Relaxed structures: Pnma NiSi(111) on R-3m GeSb2Te4(0001)

3 cells of NiSi(111) on 7 of GeSb2Te4(0001), with [10-1] along [10-10]; the film is strained by +1.5% and −4.9% in the plane and +1.3% along its normal. The learned potential PET-MAD placed the film on the substrate, for up to three pairs of terminations. DFT then relaxed up to 6 Å on each side of the interface, with the rest of the substrate held and the rest of the film rigid, and the same atoms of each slab alone.

The interface (14 Ge, 60 Ni, 28 Sb, 60 Si and 56 Te atoms), relaxed in r2SCAN+rVV10:
218
Lattice="0 7.3783 0 -14.9094 -3.6891 0 0 0 51.2" pbc="T T F"
Te -14.908 -1.229 6.603
Te -10.648 -1.229 6.603
Te -6.388 -1.229 6.603
Te -12.777 2.46 6.603
Te -8.518 2.46 6.603
Te -4.258 2.46 6.603
Te -2.128 6.149 6.603
Sb -12.774 -2.457 8.302
Sb -14.904 1.232 8.302
Sb -10.644 1.232 8.302
Sb -6.384 1.232 8.302
Sb -2.124 1.232 8.302
Sb -8.514 4.921 8.302
Sb -4.254 4.921 8.302
Te -12.778 0.002 10.312
Te -8.518 0.002 10.312
Te -4.258 0.002 10.312
Te 0.001 0.002 10.312
Te -10.648 3.692 10.312
Te -6.388 3.692 10.312
Te -2.129 3.692 10.312
Ge -10.65 -1.23 11.969
Ge -6.39 -1.23 11.969
Ge -12.78 2.459 11.969
Ge -8.52 2.459 11.969
Ge -4.26 2.459 11.969
Ge 0 2.459 11.969
Ge -2.13 6.149 11.969
Te -12.78 -2.459 13.658
Te -10.65 1.23 13.658
Te -6.39 1.23 13.658
Te -2.13 1.23 13.658
Te -8.52 4.919 13.658
Te -4.26 4.919 13.658
Te 0 4.919 13.658
Sb -12.78 0 15.666
Sb -8.52 0 15.666
Sb -4.26 0 15.666
Sb 0 0 15.666
Sb -10.65 3.689 15.666
Sb -6.39 3.689 15.666
Sb -2.13 3.689 15.666
Te -10.65 -1.23 17.366
Te -6.39 -1.23 17.366
Te -12.78 2.459 17.366
Te -8.52 2.459 17.366
Te -4.26 2.459 17.366
Te 0 2.459 17.366
Te -2.13 6.149 17.366
Te -12.78 -2.459 20.322
Te -10.65 1.23 20.322
Te -6.39 1.23 20.322
Te -2.13 1.23 20.322
Te -8.52 4.919 20.322
Te -4.26 4.919 20.322
Te 0 4.919 20.322
Sb -12.78 0 22.022
Sb -8.52 0 22.022
Sb -4.26 0 22.022
Sb 0 0 22.022
Sb -10.65 3.689 22.022
Sb -6.39 3.689 22.022
Sb -2.13 3.689 22.022
Te -10.65 -1.23 24.03
Te -6.39 -1.23 24.03
Te -12.78 2.459 24.03
Te -8.52 2.459 24.03
Te -4.26 2.459 24.03
Te 0 2.459 24.03
Te -2.13 6.149 24.03
Ge -12.78 -2.459 25.719
Ge -10.65 1.23 25.719
Ge -6.39 1.23 25.719
Ge -2.13 1.23 25.719
Ge -8.52 4.919 25.719
Ge -4.26 4.919 25.719
Ge 0 4.919 25.719
Te -8.543 -0.048 27.302
Te -12.812 0.02 27.43
Te -4.213 0.058 27.433
Te -10.644 3.676 27.373
Te -6.379 3.742 27.38
Te -0.017 7.357 27.364
Te -2.071 3.692 27.451
Sb -6.336 -1.186 29.335
Sb -14.793 -1.123 29.264
Sb -10.711 -1.366 29.426
Sb -8.551 2.326 29.357
Sb -12.686 2.524 29.398
Sb -2.187 6.311 29.38
Sb -4.286 2.564 29.531
Te -8.503 4.812 30.951
Te -14.843 1.173 31.121
Te -10.629 1.276 31.165
Te -6.372 1.317 31.226
Te -2.193 1.42 31.284
Te -4.369 5.22 31.272
Te -12.512 -2.58 31.376
Ni -5.732 -0.539 32.877
Ni -10.892 3.193 32.882
Ni -0.93 3.17 32.87
Ni -13.575 0.64 33.224
Ni -3.477 0.624 33.287
Ni -8.545 4.304 33.303
Si -11.843 -0.747 33.766
Si -6.861 2.869 33.78
Si -1.881 6.524 33.859
Si -14.763 -2.075 34.074
Si -9.777 1.637 34.118
Si -7.383 -1.404 34.188
Ni -9.598 -0.619 34.163
Si -12.399 2.23 34.239
Ni -4.627 3.047 34.18
Ni -14.572 3.053 34.175
Si -4.842 5.271 34.195
Si -2.442 2.312 34.278
Ni -12.573 -2.86 34.433
Ni -7.593 0.821 34.459
Ni -2.648 4.525 34.5
Si -5.304 0.907 34.614
Si -10.311 4.619 34.627
Si -0.375 4.578 34.636
Ni -13.522 -0.644 35.378
Ni -3.604 -0.644 35.414
Ni -8.553 3.048 35.407
Ni -11.357 0.681 35.633
Ni -1.459 0.688 35.593
Ni -6.429 4.361 35.617
Si -9.674 -0.898 36.36
Si -14.654 2.798 36.366
Si -4.71 2.791 36.373
Ni -7.427 -0.781 36.571
Ni -12.399 2.91 36.562
Ni -2.454 2.92 36.596
Si -12.536 -2.22 36.679
Si -7.557 1.464 36.692
Si -2.596 5.166 36.72
Si -10.113 2.118 36.806
Si -0.185 2.096 36.786
Si -5.173 5.786 36.816
Ni -5.342 0.643 36.94
Ni -10.326 4.343 36.943
Ni -0.365 4.331 36.952
Si -13.015 0.774 37.177
Si -3.083 0.782 37.19
Si -8.063 4.472 37.191
Ni -11.308 -0.744 37.896
Ni -6.339 2.949 37.901
Ni -1.365 6.643 37.902
Ni -14.09 -3.15 38.166
Ni -9.126 0.541 38.168
Ni -4.159 4.228 38.172
Si -7.428 -0.997 38.864
Si -12.398 2.692 38.864
Si -2.458 2.692 38.864
Ni -5.173 -0.875 39.102
Ni -10.143 2.814 39.102
Ni -0.203 2.814 39.102
Si -10.322 -2.338 39.238
Si -5.353 1.351 39.238
Si -0.383 5.04 39.238
Si -12.849 -1.683 39.342
Si -7.879 2.006 39.342
Si -2.909 5.695 39.342
Ni -13.032 0.542 39.477
Ni -3.093 0.542 39.477
Ni -8.062 4.232 39.477
Si -10.776 0.665 39.715
Si -0.837 0.665 39.715
Si -5.806 4.354 39.715
Ni -9.072 -0.859 40.407
Ni -14.042 2.83 40.407
Ni -4.102 2.83 40.407
Ni -6.889 0.423 40.67
Ni -11.858 4.112 40.67
Ni -1.919 4.112 40.67
Si -5.145 -1.079 41.387
Si -10.114 2.61 41.387
Si -0.175 2.611 41.387
Ni -12.842 -0.947 41.571
Ni -7.872 2.742 41.571
Ni -2.903 6.431 41.571
Si -13.013 1.292 41.765
Si -3.073 1.292 41.765
Si -8.043 4.981 41.765
Si -10.622 -1.82 41.899
Si -5.652 1.869 41.899
Si -0.683 5.559 41.899
Ni -10.762 0.45 41.983
Ni -0.823 0.45 41.983
Ni -5.792 4.139 41.983
Si -13.479 -3.077 42.224
Si -8.509 0.612 42.224
Si -3.539 4.301 42.224
Ni -6.762 -0.936 42.907
Ni -11.732 2.753 42.907
Ni -1.792 2.753 42.907
Ni -14.517 0.334 43.269
Ni -4.578 0.334 43.269
Ni -9.547 4.023 43.269
Si -12.813 -1.092 43.932
Si -7.843 2.597 43.932
Si -2.873 6.286 43.932
Ni -10.517 -1.112 44.104
Ni -5.547 2.578 44.104
Ni -0.577 6.267 44.104
Si -10.864 1.097 44.34
Si -0.924 1.097 44.34
Si -5.894 4.786 44.34
Ni -13.583 -3.256 44.441
Si -8.264 -1.864 44.436
Ni -8.613 0.433 44.441
Si -13.234 1.825 44.436
Si -3.295 1.825 44.436
Ni -3.643 4.122 44.441
Si -6.412 0.598 44.656
Si -11.382 4.287 44.656
Si -1.443 4.287 44.656

The strained slab of Pnma NiSi(111) alone (60 Ni and 60 Si atoms), relaxed in r2SCAN+rVV10:
120
Lattice="0 7.3783 0 -14.9094 -3.6891 0 0 0 25.6" pbc="T T F"
Ni -5.755 -0.377 6.986
Ni -10.725 3.312 6.986
Ni -0.785 3.312 6.986
Ni -13.461 0.644 7.325
Ni -3.521 0.644 7.325
Ni -8.491 4.333 7.325
Si -11.81 -0.82 7.707
Si -6.841 2.869 7.707
Si -1.871 6.558 7.707
Si -14.704 -2.056 7.988
Si -9.734 1.633 7.988
Si -4.765 5.322 7.988
Si -7.367 -1.353 8.115
Ni -9.573 -0.61 8.096
Si -12.337 2.336 8.115
Si -2.397 2.336 8.115
Ni -14.543 3.079 8.096
Ni -4.604 3.079 8.096
Ni -12.561 -2.826 8.44
Ni -7.591 0.864 8.44
Ni -2.622 4.553 8.44
Si -5.308 0.986 8.644
Si -10.277 4.675 8.644
Si -0.338 4.675 8.644
Ni -13.5 -0.638 9.382
Ni -3.56 -0.638 9.382
Ni -8.53 3.051 9.382
Ni -11.363 0.717 9.507
Ni -1.423 0.717 9.507
Ni -6.393 4.406 9.507
Si -9.645 -0.828 10.301
Si -14.615 2.861 10.301
Si -4.676 2.861 10.301
Ni -7.382 -0.75 10.509
Ni -12.352 2.939 10.509
Ni -2.412 2.939 10.509
Si -12.49 -2.192 10.66
Si -7.52 1.497 10.66
Si -10.106 2.115 10.743
Si -0.166 2.115 10.743
Si -2.55 5.186 10.66
Si -5.136 5.804 10.743
Ni -5.287 0.678 10.905
Ni -10.257 4.367 10.905
Ni -0.317 4.367 10.905
Si -12.966 0.811 11.127
Si -3.026 0.811 11.127
Si -7.996 4.5 11.127
Ni -11.261 -0.705 11.845
Ni -6.291 2.984 11.845
Ni -1.321 6.673 11.845
Ni -14.049 -3.121 12.12
Ni -9.079 0.568 12.12
Ni -4.11 4.257 12.12
Si -7.381 -0.962 12.811
Si -12.351 2.727 12.811
Si -2.412 2.727 12.811
Ni -5.126 -0.84 13.048
Ni -10.096 2.849 13.048
Ni -0.157 2.849 13.048
Si -10.276 -2.303 13.184
Si -5.306 1.386 13.184
Si -0.336 5.075 13.184
Si -12.802 -1.648 13.288
Si -7.832 2.041 13.288
Si -2.862 5.73 13.288
Ni -12.986 0.578 13.424
Ni -3.046 0.578 13.424
Ni -8.016 4.267 13.424
Si -10.729 0.7 13.662
Si -0.79 0.7 13.662
Si -5.76 4.389 13.662
Ni -9.025 -0.824 14.353
Ni -13.995 2.865 14.353
Ni -4.055 2.865 14.353
Ni -6.842 0.458 14.616
Ni -11.812 4.147 14.616
Ni -1.872 4.147 14.616
Si -5.098 -1.043 15.333
Si -10.068 2.646 15.333
Si -0.128 2.646 15.333
Ni -12.795 -0.912 15.517
Ni -7.826 2.777 15.517
Ni -2.856 6.466 15.517
Si -12.966 1.327 15.711
Si -3.027 1.327 15.711
Si -7.996 5.016 15.711
Si -10.575 -1.784 15.845
Si -5.606 1.905 15.845
Si -0.636 5.594 15.845
Ni -10.715 0.485 15.929
Ni -0.776 0.485 15.929
Ni -5.746 4.174 15.929
Si -13.432 -3.042 16.17
Si -8.462 0.647 16.17
Si -3.492 4.336 16.17
Ni -6.715 -0.901 16.853
Ni -11.685 2.788 16.853
Ni -1.746 2.788 16.853
Ni -14.47 0.369 17.215
Ni -4.531 0.369 17.215
Ni -9.501 4.058 17.215
Si -12.766 -1.057 17.878
Si -7.796 2.632 17.878
Si -2.827 6.321 17.878
Ni -10.47 -1.076 18.05
Ni -5.5 2.613 18.05
Ni -0.531 6.302 18.05
Si -10.817 1.132 18.287
Si -0.877 1.132 18.287
Si -5.847 4.821 18.287
Ni -13.536 -3.221 18.387
Si -8.218 -1.829 18.382
Ni -8.566 0.469 18.387
Si -13.188 1.86 18.382
Si -3.248 1.86 18.382
Ni -3.597 4.158 18.387
Si -6.366 0.633 18.602
Si -11.335 4.322 18.602
Si -1.396 4.322 18.602

The interface (14 Ge, 60 Ni, 28 Sb, 60 Si and 56 Te atoms), relaxed in r2SCAN+rVV10:
218
Lattice="0 7.3783 0 -14.9094 -3.6891 0 0 0 51.2" pbc="T T F"
Te -14.908 -1.229 6.505
Te -10.648 -1.229 6.505
Te -6.388 -1.229 6.505
Te -12.777 2.46 6.505
Te -8.518 2.46 6.505
Te -4.258 2.46 6.505
Te -2.128 6.149 6.505
Sb -12.774 -2.457 8.205
Sb -14.904 1.232 8.205
Sb -10.644 1.232 8.205
Sb -6.384 1.232 8.205
Sb -2.124 1.232 8.205
Sb -8.514 4.921 8.205
Sb -4.254 4.921 8.205
Te -12.778 0.002 10.215
Te -8.518 0.002 10.215
Te -4.258 0.002 10.215
Te 0.001 0.002 10.215
Te -10.648 3.692 10.215
Te -6.388 3.692 10.215
Te -2.129 3.692 10.215
Ge -10.65 -1.23 11.871
Ge -6.39 -1.23 11.871
Ge -12.78 2.459 11.871
Ge -8.52 2.459 11.871
Ge -4.26 2.459 11.871
Ge 0 2.459 11.871
Ge -2.13 6.149 11.871
Te -12.78 -2.459 13.56
Te -10.65 1.23 13.56
Te -6.39 1.23 13.56
Te -2.13 1.23 13.56
Te -8.52 4.919 13.56
Te -4.26 4.919 13.56
Te 0 4.919 13.56
Sb -12.78 0 15.569
Sb -8.52 0 15.569
Sb -4.26 0 15.569
Sb 0 0 15.569
Sb -10.65 3.689 15.569
Sb -6.39 3.689 15.569
Sb -2.13 3.689 15.569
Te -10.65 -1.23 17.269
Te -6.39 -1.23 17.269
Te -12.78 2.459 17.269
Te -8.52 2.459 17.269
Te -4.26 2.459 17.269
Te 0 2.459 17.269
Te -2.13 6.149 17.269
Te -12.78 -2.459 20.224
Te -10.65 1.23 20.224
Te -6.39 1.23 20.224
Te -2.13 1.23 20.224
Te -8.52 4.919 20.224
Te -4.26 4.919 20.224
Te 0 4.919 20.224
Sb -12.78 0 21.924
Sb -8.52 0 21.924
Sb -4.26 0 21.924
Sb 0 0 21.924
Sb -10.65 3.689 21.924
Sb -6.39 3.689 21.924
Sb -2.13 3.689 21.924
Te -10.65 -1.23 23.933
Te -6.39 -1.23 23.933
Te -12.78 2.459 23.933
Te -8.52 2.459 23.933
Te -4.26 2.459 23.933
Te 0 2.459 23.933
Te -2.13 6.149 23.933
Ge -12.78 -2.459 25.621
Ge -10.65 1.23 25.621
Ge -6.39 1.23 25.621
Ge -2.13 1.23 25.621
Ge -8.52 4.919 25.621
Ge -4.26 4.919 25.621
Ge 0 4.919 25.621
Te -6.387 3.701 27.232
Te -12.792 0.014 27.254
Te -8.55 0.019 27.288
Te -4.21 -0.015 27.262
Te -10.651 3.691 27.296
Te -2.1 3.735 27.296
Te -14.889 -3.675 27.356
Sb -10.561 -1.294 29.247
Sb -4.278 2.518 29.167
Sb -6.451 -1.366 29.26
Sb -12.665 2.375 29.284
Sb -0.088 2.594 29.308
Sb -2.162 6.172 29.327
Sb -8.536 2.295 29.366
Te -6.295 1.138 30.922
Te -12.825 -2.568 31.01
Te -4.33 4.874 31.044
Te -14.83 1.415 31.141
Te -2.24 1.556 31.076
Te -8.614 4.963 31.174
Te -10.346 1.081 31.293
Ni -8.594 -0.551 32.939
Ni -13.583 3.138 32.914
Ni -3.52 3.093 32.865
Si -11.921 -2.648 33.54
Si -6.997 1.054 33.51
Si -2.043 4.711 33.48
Ni -14.679 0.821 33.717
Ni -9.662 4.561 33.725
Si -14.884 -1.452 33.836
Ni -4.691 0.856 33.811
Si -9.897 2.321 33.764
Si -4.951 5.993 33.754
Si -12.38 1.513 33.919
Si -2.384 1.492 33.938
Si -7.303 5.235 33.92
Ni -12.679 -0.652 34.215
Ni -2.732 -0.667 34.198
Si -5.397 3.02 34.203
Ni -7.675 3.069 34.216
Si -10.412 -0.666 34.283
Si -0.468 6.72 34.283
Ni -8.725 0.842 35.034
Ni -3.748 4.509 35.027
Ni -13.655 -2.876 35.072
Ni -6.529 -0.432 35.283
Ni -11.5 3.196 35.258
Ni -1.56 3.225 35.26
Si -14.746 1.07 35.966
Si -4.808 1.088 36.017
Si -9.78 4.766 35.98
Ni -12.501 0.947 36.279
Ni -2.561 0.939 36.274
Ni -7.529 4.654 36.266
Si -12.657 -1.302 36.409
Si -7.692 2.389 36.399
Si -2.715 6.059 36.392
Si -10.257 1.778 36.482
Si -0.315 1.777 36.472
Si -5.286 5.474 36.458
Ni -10.42 -0.474 36.621
Ni -5.46 3.225 36.58
Ni -0.473 6.904 36.616
Si -8.163 -0.587 36.845
Si -3.198 3.098 36.837
Si -13.124 3.079 36.851
Ni -11.403 -2.768 37.558
Ni -6.439 0.93 37.57
Ni -1.461 4.614 37.565
Ni -14.214 -0.356 37.834
Ni -4.275 -0.364 37.834
Ni -9.241 3.335 37.836
Si -12.514 1.184 38.533
Si -2.574 1.184 38.533
Si -7.544 4.873 38.533
Ni -10.258 1.063 38.771
Ni -0.319 1.063 38.771
Ni -5.289 4.752 38.771
Si -10.438 -1.164 38.907
Si -5.468 2.525 38.907
Si -0.499 6.215 38.907
Si -12.964 -1.819 39.011
Si -7.995 1.87 39.011
Si -3.025 5.559 39.011
Ni -8.178 -0.355 39.146
Ni -13.148 3.334 39.146
Ni -3.208 3.334 39.146
Si -5.922 -0.478 39.384
Si -10.892 3.211 39.384
Si -0.952 3.211 39.384
Ni -14.156 1.032 40.054
Ni -4.216 1.032 40.054
Ni -9.186 4.721 40.054
Ni -11.979 -0.238 40.343
Ni -2.04 -0.238 40.343
Ni -7.01 3.451 40.343
Si -10.251 1.28 41.049
Si -0.311 1.28 41.049
Si -5.281 4.969 41.049
Ni -12.963 -2.54 41.266
Ni -7.993 1.149 41.266
Ni -3.023 4.839 41.266
Si -8.161 -1.104 41.412
Si -13.13 2.585 41.412
Si -3.191 2.585 41.412
Si -10.74 -1.72 41.512
Si -5.77 1.969 41.512
Si -0.8 5.658 41.512
Ni -5.92 -0.277 41.676
Ni -10.89 3.412 41.676
Ni -0.95 3.412 41.676
Si -13.602 -0.393 41.891
Si -3.662 -0.393 41.891
Si -8.632 3.296 41.891
Ni -11.886 1.137 42.592
Ni -1.946 1.137 42.592
Ni -6.916 4.827 42.592
Ni -9.731 -0.184 42.805
Ni -14.701 3.505 42.805
Ni -4.761 3.505 42.805
Si -12.977 -2.357 43.606
Si -8.007 1.332 43.606
Si -3.038 5.021 43.606
Ni -10.716 -2.355 43.746
Ni -5.747 1.334 43.746
Ni -0.777 5.023 43.746
Si -8.494 -1.631 44.07
Si -6.213 -0.801 44.148
Ni -13.775 -0.221 44.102
Ni -3.836 -0.22 44.102
Si -13.464 2.058 44.07
Si -3.524 2.058 44.07
Si -11.183 2.888 44.148
Si -1.244 2.888 44.148
Ni -8.806 3.469 44.102
Si -11.521 -0.347 44.404
Si -1.581 -0.347 44.404
Si -6.551 3.342 44.404
Ni -14.902 -2.482 44.753
Ni -9.932 1.207 44.753
Ni -4.962 4.896 44.753

The strained slab of Pnma NiSi(111) alone (60 Ni and 60 Si atoms), relaxed in r2SCAN+rVV10:
120
Lattice="0 7.3783 0 -14.9094 -3.6891 0 0 0 25.6" pbc="T T F"
Ni -8.348 -0.597 6.986
Ni -13.319 3.093 6.985
Ni -3.379 3.093 6.986
Si -11.759 -2.698 7.315
Si -6.789 0.991 7.315
Si -1.819 4.681 7.315
Si -12.136 1.397 7.647
Si -2.196 1.397 7.646
Si -7.166 5.085 7.647
Si -14.806 -1.424 7.658
Ni -14.477 0.825 7.684
Ni -4.538 0.825 7.684
Si -9.837 2.266 7.659
Ni -9.508 4.515 7.684
Si -4.867 5.955 7.659
Ni -12.576 -0.734 8.003
Ni -7.607 2.955 8.003
Ni -2.637 6.644 8.003
Si -10.305 -0.722 8.095
Si -5.335 2.968 8.095
Si -0.366 6.657 8.095
Ni -13.584 -2.876 8.919
Ni -8.614 0.813 8.919
Ni -3.644 4.503 8.919
Ni -6.461 -0.516 9.133
Ni -11.43 3.174 9.133
Ni -1.491 3.173 9.132
Si -14.71 1.04 9.87
Si -4.77 1.04 9.87
Si -9.74 4.73 9.87
Ni -12.451 0.923 10.075
Ni -2.511 0.923 10.075
Ni -7.481 4.612 10.075
Si -12.587 -1.324 10.232
Si -7.617 2.365 10.232
Si -2.647 6.054 10.232
Si -10.189 1.738 10.325
Si -0.25 1.738 10.325
Si -5.22 5.427 10.325
Ni -10.36 -0.503 10.454
Ni -5.39 3.186 10.455
Ni -0.421 6.876 10.455
Si -8.103 -0.634 10.696
Si -13.073 3.055 10.696
Si -3.133 3.055 10.696
Ni -11.359 -2.799 11.423
Ni -6.389 0.89 11.423
Ni -1.419 4.579 11.422
Ni -14.153 -0.388 11.684
Ni -4.213 -0.388 11.684
Ni -9.183 3.301 11.684
Si -12.455 1.146 12.377
Si -2.515 1.146 12.377
Si -7.485 4.836 12.377
Ni -10.2 1.025 12.615
Ni -0.26 1.025 12.615
Ni -5.23 4.714 12.615
Si -10.379 -1.201 12.751
Si -5.41 2.488 12.751
Si -0.44 6.177 12.751
Si -12.906 -1.857 12.855
Si -7.936 1.833 12.855
Si -2.966 5.522 12.855
Ni -8.119 -0.393 12.99
Ni -13.089 3.296 12.99
Ni -3.15 3.296 12.99
Si -5.863 -0.516 13.229
Si -10.833 3.174 13.229
Si -0.893 3.174 13.229
Ni -14.097 0.994 13.898
Ni -4.158 0.994 13.898
Ni -9.127 4.683 13.898
Ni -11.921 -0.276 14.187
Ni -1.981 -0.276 14.187
Ni -6.951 3.413 14.187
Si -10.192 1.242 14.893
Si -0.252 1.242 14.893
Si -5.222 4.931 14.893
Ni -12.904 -2.577 15.11
Ni -7.934 1.112 15.11
Ni -2.965 4.801 15.11
Si -8.102 -1.141 15.256
Si -13.072 2.548 15.256
Si -3.132 2.548 15.256
Si -10.681 -1.758 15.356
Si -5.711 1.931 15.356
Si -0.741 5.62 15.356
Ni -5.861 -0.315 15.52
Ni -10.831 3.374 15.52
Ni -0.891 3.374 15.52
Si -13.543 -0.431 15.736
Si -3.603 -0.431 15.736
Si -8.573 3.258 15.736
Ni -11.827 1.1 16.436
Ni -1.888 1.1 16.436
Ni -6.857 4.789 16.436
Ni -9.672 -0.222 16.649
Ni -14.642 3.467 16.649
Ni -4.702 3.467 16.649
Si -12.918 -2.394 17.45
Si -7.949 1.295 17.45
Si -2.979 4.984 17.45
Ni -10.658 -2.393 17.59
Ni -5.688 1.296 17.59
Ni -0.718 4.985 17.59
Si -8.435 -1.669 17.914
Ni -13.717 -0.258 17.946
Ni -3.777 -0.258 17.946
Si -13.405 2.02 17.914
Si -3.465 2.02 17.914
Ni -8.747 3.431 17.946
Si -6.155 -0.839 17.992
Si -11.124 2.85 17.992
Si -1.185 2.85 17.992
Si -11.462 -0.385 18.248
Si -6.492 3.304 18.248
Si -1.522 6.993 18.248
Ni -14.843 -2.52 18.597
Ni -9.874 1.169 18.597
Ni -4.904 4.859 18.597

The interface (14 Ge, 60 Ni, 28 Sb, 60 Si and 56 Te atoms), relaxed in r2SCAN+rVV10:
218
Lattice="0 7.3783 0 -14.9094 -3.6891 0 0 0 51.84" pbc="T T F"
Te -14.908 -1.229 6.673
Te -10.648 -1.229 6.673
Te -6.388 -1.229 6.673
Te -12.777 2.46 6.673
Te -8.518 2.46 6.673
Te -4.258 2.46 6.673
Te -2.128 6.149 6.673
Sb -12.774 -2.457 8.373
Sb -14.904 1.232 8.373
Sb -10.644 1.232 8.373
Sb -6.384 1.232 8.373
Sb -2.124 1.232 8.373
Sb -8.514 4.921 8.373
Sb -4.254 4.921 8.373
Te -12.778 0.002 10.383
Te -8.518 0.002 10.383
Te -4.258 0.002 10.383
Te 0.001 0.002 10.383
Te -10.648 3.692 10.383
Te -6.388 3.692 10.383
Te -2.129 3.692 10.383
Ge -10.65 -1.23 12.039
Ge -6.39 -1.23 12.039
Ge -12.78 2.459 12.039
Ge -8.52 2.459 12.039
Ge -4.26 2.459 12.039
Ge 0 2.459 12.039
Ge -2.13 6.149 12.039
Te -12.78 -2.459 13.728
Te -10.65 1.23 13.728
Te -6.39 1.23 13.728
Te -2.13 1.23 13.728
Te -8.52 4.919 13.728
Te -4.26 4.919 13.728
Te 0 4.919 13.728
Sb -12.78 0 15.737
Sb -8.52 0 15.737
Sb -4.26 0 15.737
Sb 0 0 15.737
Sb -10.65 3.689 15.737
Sb -6.39 3.689 15.737
Sb -2.13 3.689 15.737
Te -10.65 -1.23 17.437
Te -6.39 -1.23 17.437
Te -12.78 2.459 17.437
Te -8.52 2.459 17.437
Te -4.26 2.459 17.437
Te 0 2.459 17.437
Te -2.13 6.149 17.437
Te -12.78 -2.459 20.392
Te -10.65 1.23 20.392
Te -6.39 1.23 20.392
Te -2.13 1.23 20.392
Te -8.52 4.919 20.392
Te -4.26 4.919 20.392
Te 0 4.919 20.392
Sb -12.78 0 22.092
Sb -8.52 0 22.092
Sb -4.26 0 22.092
Sb 0 0 22.092
Sb -10.65 3.689 22.092
Sb -6.39 3.689 22.092
Sb -2.13 3.689 22.092
Te -10.65 -1.23 24.1
Te -6.39 -1.23 24.1
Te -12.78 2.459 24.1
Te -8.52 2.459 24.1
Te -4.26 2.459 24.1
Te 0 2.459 24.1
Te -2.13 6.149 24.1
Ge -12.78 -2.459 25.789
Ge -10.65 1.23 25.789
Ge -6.39 1.23 25.789
Ge -2.13 1.23 25.789
Ge -8.52 4.919 25.789
Ge -4.26 4.919 25.789
Ge 0 4.919 25.789
Te -4.237 0.016 27.439
Te -6.396 3.695 27.442
Te -0.024 7.359 27.435
Te -12.79 0.011 27.465
Te -8.583 -0.016 27.496
Te -10.645 3.728 27.454
Te -2.152 3.708 27.453
Sb -14.861 -1.193 29.446
Sb -8.389 2.54 29.423
Sb -4.358 2.506 29.367
Sb -2.067 6.121 29.422
Sb -10.681 -1.288 29.477
Sb -6.393 -1.147 29.49
Sb -12.875 2.513 29.5
Te -2.155 1.293 31.108
Te -4.279 4.939 31.132
Te -6.377 1.224 31.209
Te -10.685 1.262 31.216
Te -12.93 -2.513 31.33
Te -14.9 1.154 31.286
Te -8.388 4.903 31.3
Si -6.665 4.566 33.549
Si -1.533 0.846 33.627
Si -11.525 0.856 33.655
Ni -4.393 4.838 33.707
Ni -14.199 -2.575 33.776
Si -14.535 -0.301 33.797
Ni -9.293 1.149 33.848
Si -9.534 3.439 33.794
Si -4.599 -0.239 33.873
Si -7.179 0.361 33.97
Si -11.992 4.082 34
Si -2.234 4.06 34.045
Si -0.021 6.312 34.232
Ni -12.263 -1.1 34.273
Si -9.945 -1.054 34.299
Ni -7.326 2.585 34.277
Si -5.021 2.633 34.305
Ni -2.353 6.275 34.282
Ni -13.318 1.154 35.021
Ni -3.339 1.173 35.052
Ni -8.335 4.845 35.114
Ni -6.169 -1.242 35.23
Ni -11.11 2.436 35.283
Ni -1.185 2.452 35.258
Si -14.363 -2.803 36.012
Si -4.419 4.603 35.982
Si -9.382 0.895 36.057
Ni -12.112 -2.662 36.313
Ni -7.127 1.023 36.314
Ni -2.169 4.721 36.337
Si -12.285 -0.399 36.442
Si -2.341 -0.407 36.444
Si -7.297 3.274 36.449
Si -14.84 0.185 36.489
Si -4.896 0.183 36.485
Si -9.872 3.872 36.515
Ni -5.05 2.448 36.65
Ni -0.104 6.138 36.633
Ni -10.045 -1.242 36.652
Si -7.774 -1.118 36.87
Si -12.752 2.56 36.852
Si -2.796 2.579 36.865
Ni -11.026 1.062 37.6
Ni -1.082 1.063 37.584
Ni -6.044 4.747 37.585
Ni -13.826 -1.359 37.874
Ni -8.857 2.327 37.885
Ni -3.891 6.021 37.87
Si -12.129 -2.906 38.564
Si -7.161 0.781 38.565
Si -2.192 4.473 38.576
Ni -14.85 0.921 38.801
Ni -4.91 0.921 38.801
Ni -9.88 4.61 38.801
Si -10.06 -0.542 38.937
Si -5.09 3.147 38.937
Si -0.12 6.836 38.937
Si -12.586 0.113 39.041
Si -2.646 0.113 39.041
Si -7.616 3.802 39.041
Ni -7.8 -1.35 39.176
Ni -12.769 2.339 39.176
Ni -2.83 2.339 39.176
Si -5.543 -1.228 39.414
Si -10.513 2.461 39.414
Si -0.574 2.461 39.414
Ni -13.775 -2.739 40.087
Ni -8.805 0.951 40.087
Ni -3.836 4.64 40.087
Ni -11.597 -1.469 40.386
Ni -6.627 2.22 40.386
Ni -1.657 5.909 40.386
Si -14.856 0.701 41.082
Si -4.917 0.701 41.082
Si -9.886 4.39 41.082
Ni -12.597 0.831 41.295
Ni -2.657 0.831 41.295
Ni -7.627 4.52 41.295
Si -7.773 -0.591 41.454
Si -10.362 0.024 41.544
Si -0.422 0.024 41.544
Si -12.743 3.098 41.454
Si -2.804 3.098 41.454
Si -5.392 3.713 41.544
Ni -10.52 2.266 41.696
Ni -0.581 2.266 41.696
Ni -5.551 5.955 41.696
Si -13.23 -1.345 41.928
Si -8.26 2.344 41.928
Si -3.29 6.033 41.928
Ni -6.523 0.825 42.686
Ni -11.493 4.514 42.686
Ni -1.553 4.514 42.686
Ni -9.349 -1.522 42.806
Ni -14.319 2.167 42.806
Ni -4.379 2.167 42.806
Si -12.557 0.56 43.557
Si -2.617 0.56 43.557
Si -7.587 4.249 43.557
Ni -10.278 0.684 43.767
Ni -0.338 0.684 43.767
Ni -5.308 4.373 43.767
Si -5.54 -0.78 44.064
Si -10.51 2.909 44.064
Si -0.571 2.909 44.064
Ni -13.267 -1.529 44.159
Si -8.134 -0.108 44.19
Ni -8.297 2.16 44.159
Si -13.104 3.581 44.19
Si -3.164 3.581 44.19
Ni -3.327 5.849 44.159
Si -11.022 -1.338 44.489
Si -6.052 2.351 44.489
Si -1.083 6.04 44.489
Ni -14.34 0.893 44.886
Ni -4.401 0.893 44.886
Ni -9.37 4.582 44.886
Ni -12.101 1.92 45.224
Ni -2.161 1.92 45.224
Ni -7.131 5.609 45.224
